Relaxed structures: Pnma SrCaSi(001) on C2221 BaNb2O6(010)

2 cells of SrCaSi(001) on 1 of BaNb2O6(010), with [100] along [100]; the film is strained by +4.8% and −3.9% in the plane and −0.3% along its normal. The learned potential PET-MAD placed the film on the substrate, for up to three pairs of terminations. DFT then relaxed up to 6 Å on each side of the interface, with the rest of the substrate held and the rest of the film rigid, and the same atoms of each slab alone.

The interface (12 Ba, 20 Ca, 24 Nb, 72 O, 20 Si and 20 Sr atoms), relaxed in r2SCAN+rVV10:
168
Lattice="7.7481 0 0 0 10.291 0 0 0 56" pbc="T T F"
O 2.145 5.665 7.615
O 5.612 9.771 7.607
O 6.029 2.461 8.774
O 1.72 2.679 8.778
Ba 3.873 7.713 8.784
O 0.125 0.293 9.016
Nb 5.693 0.52 9.029
Nb 2.049 4.622 9.035
O 7.624 4.846 9.015
O 3.744 0.775 9.14
O 4.002 4.357 9.157
Nb 1.81 0.953 9.532
Nb 5.935 4.185 9.533
Ba 0.001 7.717 9.477
O 5.578 6.231 10.179
O 2.163 6.31 10.168
O 5.583 9.124 10.165
O 2.17 9.202 10.18
O 5.97 1.124 11.292
O 1.778 4.018 11.296
O 1.719 1.225 11.352
O 6.029 3.915 11.352
O 7.736 6.285 11.874
O 0.013 9.147 11.876
Nb 2.041 5.707 12.049
Nb 5.713 9.727 12.047
Nb 5.865 6.056 12.099
Nb 1.888 9.38 12.101
O 3.888 5.453 12.347
O 3.862 9.976 12.346
Ba 3.875 2.573 12.441
O 2.237 7.697 12.842
O 5.515 7.737 12.843
Ba 0.002 2.572 12.93
O 1.502 0 13.816
O 6.291 0 13.816
O 1.457 5.146 13.816
O 6.247 5.146 13.816
Ba 0 7.718 14.702
O 2.228 2.57 14.785
O 5.52 2.576 14.785
O 3.87 0.347 15.274
O 3.878 4.798 15.274
Ba 3.874 7.718 15.384
Nb 5.663 0.748 15.509
Nb 2.086 4.397 15.509
Nb 1.812 0.793 15.565
Nb 5.936 4.353 15.565
O 0.008 1.198 15.772
O 7.74 3.948 15.772
O 1.688 6.265 16.274
O 6.064 6.263 16.303
O 1.685 9.174 16.303
O 6.06 9.172 16.274
O 5.559 1.117 17.448
O 2.19 4.028 17.448
O 2.186 1.119 17.477
O 5.562 4.026 17.477
O 3.866 6.343 17.979
O 3.882 9.093 17.979
Nb 2.062 5.938 18.186
Nb 5.96 5.894 18.241
Nb 1.788 9.543 18.241
Nb 5.686 9.498 18.186
Ba 0 2.573 18.367
O 0.004 5.493 18.477
O 7.744 9.944 18.477
Ba 3.874 2.573 19.049
O 1.646 7.715 18.966
O 6.102 7.721 18.966
O 2.417 0 19.935
O 5.376 0 19.935
O 2.373 5.146 19.935
O 5.331 5.146 19.935
Ba 3.858 7.71 20.804
O 1.628 2.571 20.881
O 6.079 2.518 20.969
Ba 7.739 7.7 21.321
O 7.728 4.782 21.363
O 7.736 0.308 21.496
Nb 1.84 0.835 21.625
Nb 5.873 4.28 21.594
Nb 1.932 4.46 21.669
Nb 5.738 0.605 21.771
O 3.85 1.083 21.92
O 3.856 4.004 21.871
O 2.098 6.269 22.422
O 5.611 6.369 22.375
O 2.121 9.062 22.468
O 5.585 9.172 22.651
O 6.065 4.08 23.544
O 1.712 1.112 23.586
O 1.631 3.998 23.56
O 6.003 1.152 23.733
Ba 3.864 2.741 24.172
Nb 5.729 6.01 24.193
Nb 2.006 9.506 24.259
O 7.689 6.199 24.419
Nb 1.884 5.82 24.457
O 3.9 5.568 24.606
Nb 5.795 9.705 24.696
O 0.118 9.492 24.773
Ba 7.708 2.643 25.012
O 3.696 10.085 25.041
O 5.592 7.709 25.133
O 2.132 7.705 25.151
O 1.76 4.993 26.109
Ca 7.739 7.697 26.295
O 5.959 9.95 26.592
Sr 3.768 6.78 26.942
Sr 3.816 0.993 27.298
Si 5.801 4.116 27.537
Ca 1.14 4.266 28.078
Si 5.838 9.214 28.195
Ca 6.688 1.658 29.285
Ca 6.516 6.555 29.383
Si 1.849 1.705 29.597
Si 1.77 6.718 29.59
Sr 3.985 4.116 30.247
Sr 3.777 9.267 30.384
Sr 0.115 9.285 31.255
Sr 0.154 4.144 31.576
Si 5.719 1.6 32.246
Si 5.719 6.746 32.246
Ca 2.706 1.589 32.44
Ca 2.706 6.735 32.44
Ca 5.058 4.174 33.857
Ca 5.058 9.32 33.857
Si 2.043 4.159 34.053
Si 2.043 9.305 34.053
Sr 7.624 1.603 34.805
Sr 7.624 6.748 34.805
Sr 3.753 1.611 36.033
Sr 3.753 6.757 36.033
Si 5.92 4.167 36.783
Si 5.92 9.312 36.783
Ca 1.186 4.174 36.981
Ca 1.186 9.319 36.981
Ca 6.579 1.59 38.4
Ca 6.579 6.735 38.4
Si 1.847 1.602 38.595
Si 1.847 6.748 38.595
Sr 4.009 4.162 39.347
Sr 4.009 9.307 39.347
Sr 0.138 4.158 40.573
Sr 0.138 9.304 40.573
Si 5.719 1.6 41.327
Si 5.719 6.746 41.327
Ca 2.706 1.589 41.521
Ca 2.706 6.735 41.521
Ca 5.058 4.174 42.938
Ca 5.058 9.32 42.938
Si 2.043 4.159 43.134
Si 2.043 9.305 43.134
Sr 7.675 1.595 43.877
Sr 7.675 6.741 43.877
Sr 3.819 1.606 45.103
Sr 3.819 6.751 45.103
Si 5.868 4.174 45.948
Si 5.868 9.319 45.948
Ca 1.118 4.172 46.064
Ca 1.118 9.318 46.064
Si 1.94 1.597 47.517
Ca 6.781 1.603 47.514
Si 1.94 6.743 47.517
Ca 6.781 6.749 47.514
Sr 3.625 4.171 48.346
Sr 3.625 9.317 48.346

The strained slab of Pnma SrCaSi(001) alone (20 Ca, 20 Si and 20 Sr atoms), relaxed in r2SCAN+rVV10:
60
Lattice="7.7481 0 0 0 10.291 0 0 0 34.56" pbc="T T F"
Sr 4.215 1.572 6.62
Sr 4.216 6.718 6.619
Ca 1.047 4.146 7.449
Ca 1.047 9.291 7.449
Si 5.87 4.145 7.468
Si 5.87 9.29 7.469
Ca 6.697 1.572 8.917
Ca 6.697 6.717 8.919
Si 1.948 1.573 9.003
Si 1.949 6.718 9.003
Sr 3.99 4.143 9.877
Sr 3.99 9.287 9.877
Sr 0.132 4.142 11.093
Sr 0.132 9.291 11.093
Si 5.765 1.579 11.838
Si 5.765 6.724 11.838
Ca 2.752 1.568 12.033
Ca 2.752 6.713 12.033
Ca 5.105 4.153 13.449
Ca 5.105 9.298 13.449
Si 2.089 4.138 13.646
Si 2.089 9.283 13.646
Sr 7.671 1.581 14.397
Sr 7.671 6.727 14.397
Sr 3.8 1.59 15.626
Sr 3.8 6.735 15.626
Si 5.966 4.146 16.376
Si 5.966 9.291 16.376
Ca 1.233 4.152 16.574
Ca 1.233 9.298 16.574
Ca 6.625 1.568 17.993
Ca 6.625 6.714 17.993
Si 1.893 1.581 18.187
Si 1.893 6.726 18.187
Sr 4.055 4.14 18.94
Sr 4.055 9.286 18.94
Sr 0.184 4.137 20.166
Sr 0.184 9.282 20.166
Si 5.765 1.579 20.919
Si 5.765 6.724 20.919
Ca 2.752 1.568 21.114
Ca 2.752 6.713 21.114
Ca 5.105 4.153 22.53
Ca 5.105 9.298 22.53
Si 2.089 4.138 22.727
Si 2.089 9.283 22.727
Sr 7.721 1.574 23.47
Sr 7.721 6.719 23.47
Sr 3.865 1.584 24.695
Sr 3.865 6.729 24.695
Si 5.914 4.152 25.541
Si 5.914 9.298 25.541
Ca 1.165 4.151 25.657
Ca 1.165 9.296 25.657
Si 1.986 1.576 27.11
Ca 6.827 1.582 27.107
Si 1.986 6.721 27.11
Ca 6.827 6.727 27.107
Sr 3.671 4.15 27.939
Sr 3.671 9.295 27.939
